Relaxed structures: Bi4Se2S

Hydrostatic pressure was applied to Bi4Se2S. The atoms and the lattice relaxed at each pressure.

Bi4Se2S (R-3m), relaxed in optB86b-vdW (VASP):
{"group": "R-3m", "cell": {"a": 4.254, "c": 39.736}, "sites": [["Bi", "6c", 0, 0, 0.1442], ["Bi", "6c", 0, 0, 0.2902], ["S", "3a", 0, 0, 0], ["Se", "6c", 0, 0, 0.4155]]}

Bi4Se2S (R-3m), relaxed in BEEF-vdW (VASP):
{"group": "R-3m", "cell": {"a": 4.299, "c": 42.158}, "sites": [["Bi", "6c", 0, 0, 0.1455], ["Bi", "6c", 0, 0, 0.2914], ["S", "3a", 0, 0, 0], ["Se", "6c", 0, 0, 0.412]]}

Bi4Se2S (R-3m), relaxed in r2SCAN+rVV10 (our DFT code):
{"group": "R-3m", "cell": {"a": 4.23, "c": 40.556}, "sites": [["Bi", "6c", 0, 0, 0.1452], ["Bi", "6c", 0, 0, 0.2907], ["S", "3a", 0, 0, 0], ["Se", "6c", 0, 0, 0.4135]]}

Bi4Se2S (R-3m), at 1.5 GPa, relaxed in r2SCAN+D3(BJ) (our DFT code):
{"group": "R-3m", "cell": {"a": 4.203, "c": 39.511}, "sites": [["Bi", "6c", 0, 0, 0.1446], ["Bi", "6c", 0, 0, 0.2902], ["S", "3a", 0, 0, 0], ["Se", "6c", 0, 0, 0.415]]}

Bi4Se2S (R-3m), at 1.5 GPa, relaxed in rVV10 (our DFT code):
{"group": "R-3m", "cell": {"a": 4.285, "c": 39.539}, "sites": [["Bi", "6c", 0, 0, 0.144], ["Bi", "6c", 0, 0, 0.2897], ["S", "3a", 0, 0, 0], ["Se", "6c", 0, 0, 0.4164]]}

Bi4Se2S (R-3m), at 1.5 GPa, relaxed in BEEF-vdW (VASP):
{"group": "R-3m", "cell": {"a": 4.273, "c": 40.554}, "sites": [["Bi", "6c", 0, 0, 0.1446], ["Bi", "6c", 0, 0, 0.2904], ["S", "3a", 0, 0, 0], ["Se", "6c", 0, 0, 0.4144]]}

Bi4Se2S (R-3m), at 1.5 GPa, relaxed in r2SCAN+rVV10 (our DFT code):
{"group": "R-3m", "cell": {"a": 4.207, "c": 39.473}, "sites": [["Bi", "6c", 0, 0, 0.1446], ["Bi", "6c", 0, 0, 0.2901], ["S", "3a", 0, 0, 0], ["Se", "6c", 0, 0, 0.4152]]}

Bi4Se2S (R-3m), at 1.5 GPa, relaxed in HSE06+D3(BJ) (our DFT code):
{"group": "R-3m", "cell": {"a": 4.154, "c": 38.247}, "sites": [["Bi", "6c", 0, 0, 0.144], ["Bi", "6c", 0, 0, 0.2895], ["S", "3a", 0, 0, 0], ["Se", "6c", 0, 0, 0.4168]]}

Bi4Se2S (R-3m), at 1.5 GPa, relaxed in LDA (CP2K):
{"group": "R-3m", "cell": {"a": 4.176, "c": 38.229}, "sites": [["Bi", "6c", 0, 0, 0.144], ["Bi", "6c", 0, 0, 0.2895], ["S", "3a", 0, 0, 0], ["Se", "6c", 0, 0, 0.4174]]}

Bi4Se2S (R-3m), at 3 GPa, relaxed in r2SCAN+D3(BJ) (our DFT code):
{"group": "R-3m", "cell": {"a": 4.18, "c": 38.78}, "sites": [["Bi", "6c", 0, 0, 0.1442], ["Bi", "6c", 0, 0, 0.2898], ["S", "3a", 0, 0, 0], ["Se", "6c", 0, 0, 0.4161]]}

Bi4Se2S (R-3m), at 3 GPa, relaxed in rVV10 (our DFT code):
{"group": "R-3m", "cell": {"a": 4.256, "c": 38.956}, "sites": [["Bi", "6c", 0, 0, 0.1437], ["Bi", "6c", 0, 0, 0.2895], ["S", "3a", 0, 0, 0], ["Se", "6c", 0, 0, 0.4172]]}

Bi4Se2S (R-3m), at 3 GPa, relaxed in BEEF-vdW (VASP):
{"group": "R-3m", "cell": {"a": 4.245, "c": 39.686}, "sites": [["Bi", "6c", 0, 0, 0.1441], ["Bi", "6c", 0, 0, 0.29], ["S", "3a", 0, 0, 0], ["Se", "6c", 0, 0, 0.4157]]}

Bi4Se2S (R-3m), at 3 GPa, relaxed in r2SCAN+rVV10 (our DFT code):
{"group": "R-3m", "cell": {"a": 4.184, "c": 38.764}, "sites": [["Bi", "6c", 0, 0, 0.1442], ["Bi", "6c", 0, 0, 0.2898], ["S", "3a", 0, 0, 0], ["Se", "6c", 0, 0, 0.4162]]}

Bi4Se2S (R-3m), at 3 GPa, relaxed in HSE06+D3(BJ) (our DFT code):
{"group": "R-3m", "cell": {"a": 4.131, "c": 37.76}, "sites": [["Bi", "6c", 0, 0, 0.1437], ["Bi", "6c", 0, 0, 0.2893], ["S", "3a", 0, 0, 0], ["Se", "6c", 0, 0, 0.4174]]}

Bi4Se2S (R-3m), at 3 GPa, relaxed in LDA (CP2K):
{"group": "R-3m", "cell": {"a": 4.151, "c": 37.754}, "sites": [["Bi", "6c", 0, 0, 0.1437], ["Bi", "6c", 0, 0, 0.2894], ["S", "3a", 0, 0, 0], ["Se", "6c", 0, 0, 0.4181]]}

Bi4Se2S (R-3m), at 4.5 GPa, relaxed in r2SCAN+D3(BJ) (our DFT code):
{"group": "R-3m", "cell": {"a": 4.158, "c": 38.232}, "sites": [["Bi", "6c", 0, 0, 0.1439], ["Bi", "6c", 0, 0, 0.2896], ["S", "3a", 0, 0, 0], ["Se", "6c", 0, 0, 0.4169]]}

Bi4Se2S (R-3m), at 4.5 GPa, relaxed in rVV10 (our DFT code):
{"group": "R-3m", "cell": {"a": 4.228, "c": 38.495}, "sites": [["Bi", "6c", 0, 0, 0.1433], ["Bi", "6c", 0, 0, 0.2894], ["S", "3a", 0, 0, 0], ["Se", "6c", 0, 0, 0.4178]]}

Bi4Se2S (R-3m), at 4.5 GPa, relaxed in optB86b-vdW (VASP):
{"group": "R-3m", "cell": {"a": 4.173, "c": 37.956}, "sites": [["Bi", "6c", 0, 0, 0.143], ["Bi", "6c", 0, 0, 0.2896], ["S", "3a", 0, 0, 0], ["Se", "6c", 0, 0, 0.4181]]}

Bi4Se2S (R-3m), at 4.5 GPa, relaxed in BEEF-vdW (VASP):
{"group": "R-3m", "cell": {"a": 4.218, "c": 39.049}, "sites": [["Bi", "6c", 0, 0, 0.1437], ["Bi", "6c", 0, 0, 0.2898], ["S", "3a", 0, 0, 0], ["Se", "6c", 0, 0, 0.4166]]}

Bi4Se2S (R-3m), at 4.5 GPa, relaxed in r2SCAN+rVV10 (our DFT code):
{"group": "R-3m", "cell": {"a": 4.162, "c": 38.231}, "sites": [["Bi", "6c", 0, 0, 0.1438], ["Bi", "6c", 0, 0, 0.2896], ["S", "3a", 0, 0, 0], ["Se", "6c", 0, 0, 0.417]]}

Bi4Se2S (R-3m), at 4.5 GPa, relaxed in HSE06+D3(BJ) (our DFT code):
{"group": "R-3m", "cell": {"a": 4.109, "c": 37.379}, "sites": [["Bi", "6c", 0, 0, 0.1434], ["Bi", "6c", 0, 0, 0.2893], ["S", "3a", 0, 0, 0], ["Se", "6c", 0, 0, 0.4179]]}

Bi4Se2S (R-3m), at 4.5 GPa, relaxed in LDA (CP2K):
{"group": "R-3m", "cell": {"a": 4.127, "c": 37.381}, "sites": [["Bi", "6c", 0, 0, 0.1435], ["Bi", "6c", 0, 0, 0.2893], ["S", "3a", 0, 0, 0], ["Se", "6c", 0, 0, 0.4186]]}
